Relaxed crystal structures

PdHf2Te2 (I4/mmm), relaxed in r2SCAN+rVV10:
{"group": "I4/mmm", "cell": {"a": 3.657, "c": 17.337}, "sites": [["Pd", "2a", 0, 0, 0], ["Hf", "4e", 0, 0, 0.4142], ["Te", "4e", 0, 0, 0.1652]]}

Ta2PdTe4 (P-3m1), relaxed in r2SCAN+rVV10:
{"group": "P-3m1", "cell": {"a": 3.78, "c": 13.77}, "sites": [["Pd", "1a", 0, 0, 0], ["Ta", "2c", 0, 0, 0.2478], ["Te", "2d", "1/3", "2/3", 0.1239], ["Te", "2d", "1/3", "2/3", 0.3778]]}

Ta2Pd3Te5 (Pnma), relaxed in rev-vdW-DF2:
{"group": "Pnma", "cell": {"a": 14.18, "b": 3.697, "c": 18.671}, "sites": [["Ta", "4c", 0.2439, 0.25, 0.1683], ["Ta", "4c", 0.2494, 0.25, 0.9168], ["Pd", "4c", 0.2701, 0.75, 0.0425], ["Pd", "4c", 0.3081, 0.75, 0.2735], ["Pd", "4c", 0.3204, 0.75, 0.8117], ["Te", "4c", 0.1338, 0.25, 0.0412], ["Te", "4c", 0.3954, 0.75, 0.1472], ["Te", "4c", 0.4003, 0.75, 0.941], ["Te", "4c", 0.1047, 0.75, 0.2191], ["Te", "4c", 0.1119, 0.75, 0.8631]]}

Pd2Pt4Te11 (P-3m1), relaxed in r2SCAN+rVV10:
{"group": "P-3m1", "cell": {"a": 8.008, "c": 15.887}, "sites": [["Pd", "1a", 0, 0, 0], ["Pd", "3e", 0.5, 0, 0], ["Pt", "2c", 0, 0, 0.3362], ["Pt", "6i", 0.4953, 0.5047, 0.3286], ["Te", "6i", 0.1688, 0.8312, 0.0877], ["Te", "2d", "2/3", "1/3", 0.0876], ["Te", "6i", 0.8313, 0.1687, 0.2521], ["Te", "2d", "1/3", "2/3", 0.2322], ["Te", "6i", 0.1713, 0.8287, 0.4189]]}

PdTa4Te4 (Pbam), relaxed in rev-vdW-DF2:
{"group": "Pbam", "cell": {"a": 10.629, "b": 18.342, "c": 4.862}, "sites": [["Pd", "4e", 0, 0, 0.25], ["Ta", "4g", 0.107, 0.1156, 0], ["Ta", "4g", 0.7987, 0.0622, 0], ["Ta", "4h", 0.2183, 0.0372, 0.5], ["Ta", "4h", 0.931, 0.1252, 0.5], ["Te", "4g", 0.3615, 0.065, 0], ["Te", "4g", 0.8917, 0.2094, 0], ["Te", "4h", 0.1749, 0.1911, 0.5], ["Te", "4h", 0.6625, 0.1034, 0.5]]}

PdSc2Te2 (P-3m1), relaxed in r2SCAN+rVV10:
{"group": "P-3m1", "cell": {"a": 4.132, "c": 9.291}, "sites": [["Pd", "1a", 0, 0, 0], ["Sc", "2d", "1/3", "2/3", 0.1586], ["Te", "2d", "2/3", "1/3", 0.3216]]}

PdSc2Te2 (I4/mmm), relaxed in r2SCAN+rVV10:
{"group": "I4/mmm", "cell": {"a": 3.795, "c": 16.622}, "sites": [["Pd", "2a", 0, 0, 0], ["Sc", "4e", 0, 0, 0.4061], ["Te", "4e", 0, 0, 0.1619]]}

Co3PdTe4 (P-42m), relaxed in r2SCAN+rVV10:
{"group": "P-42m", "cell": {"a": 5.485, "c": 6.008}, "sites": [["Pd", "1a", 0, 0, 0], ["Co", "1d", 0.5, 0.5, 0], ["Co", "2e", 0.5, 0, 0], ["Te", "4n", 0.2629, 0.2629, 0.2763]]}

Pd2WTe6 (P-31m), relaxed in rev-vdW-DF2:
{"group": "P-31m", "cell": {"a": 6.892, "c": 5.611}, "sites": [["W", "1a", 0, 0, 0], ["Pd", "2c", "1/3", "2/3", 0], ["Te", "6k", 0.3278, 0, 0.2672]]}

PdHf2Te4 (P-3m1), relaxed in r2SCAN+rVV10:
{"group": "P-3m1", "cell": {"a": 4.002, "c": 13.361}, "sites": [["Pd", "1a", 0, 0, 0], ["Hf", "2c", 0, 0, 0.2491], ["Te", "2d", "1/3", "2/3", 0.1191], ["Te", "2d", "2/3", "1/3", 0.3786]]}

PdHf2Te4 (P3m1), relaxed in r2SCAN+rVV10:
{"group": "P3m1", "cell": {"a": 4.148, "c": 13.353}, "sites": [["Pd", "1b", "1/3", "2/3", 0.948], ["Hf", "1a", 0, 0, 0.2744], ["Hf", "1a", 0, 0, 0.7664], ["Te", "1b", "1/3", "2/3", 0.1488], ["Te", "1c", "2/3", "1/3", 0.8873], ["Te", "1c", "2/3", "1/3", 0.3978], ["Te", "1b", "1/3", "2/3", 0.6402]]}

Pd2OsTe6 (P-31m), relaxed in r2SCAN+rVV10:
{"group": "P-31m", "cell": {"a": 6.915, "c": 5.303}, "sites": [["Os", "1a", 0, 0, 0], ["Pd", "2c", "1/3", "2/3", 0], ["Te", "6k", 0.324, 0, 0.2627]]}

Ta2Pd3Te5 (Pnma), relaxed in r2SCAN+rVV10:
{"group": "Pnma", "cell": {"a": 14.205, "b": 3.729, "c": 18.633}, "sites": [["Ta", "4c", 0.2444, 0.25, 0.1682], ["Ta", "4c", 0.2492, 0.25, 0.9167], ["Pd", "4c", 0.2697, 0.75, 0.0425], ["Pd", "4c", 0.3076, 0.75, 0.2734], ["Pd", "4c", 0.3182, 0.75, 0.8117], ["Te", "4c", 0.1369, 0.25, 0.0412], ["Te", "4c", 0.3931, 0.75, 0.1471], ["Te", "4c", 0.3973, 0.75, 0.9407], ["Te", "4c", 0.1083, 0.75, 0.2206], ["Te", "4c", 0.1146, 0.75, 0.8619]]}
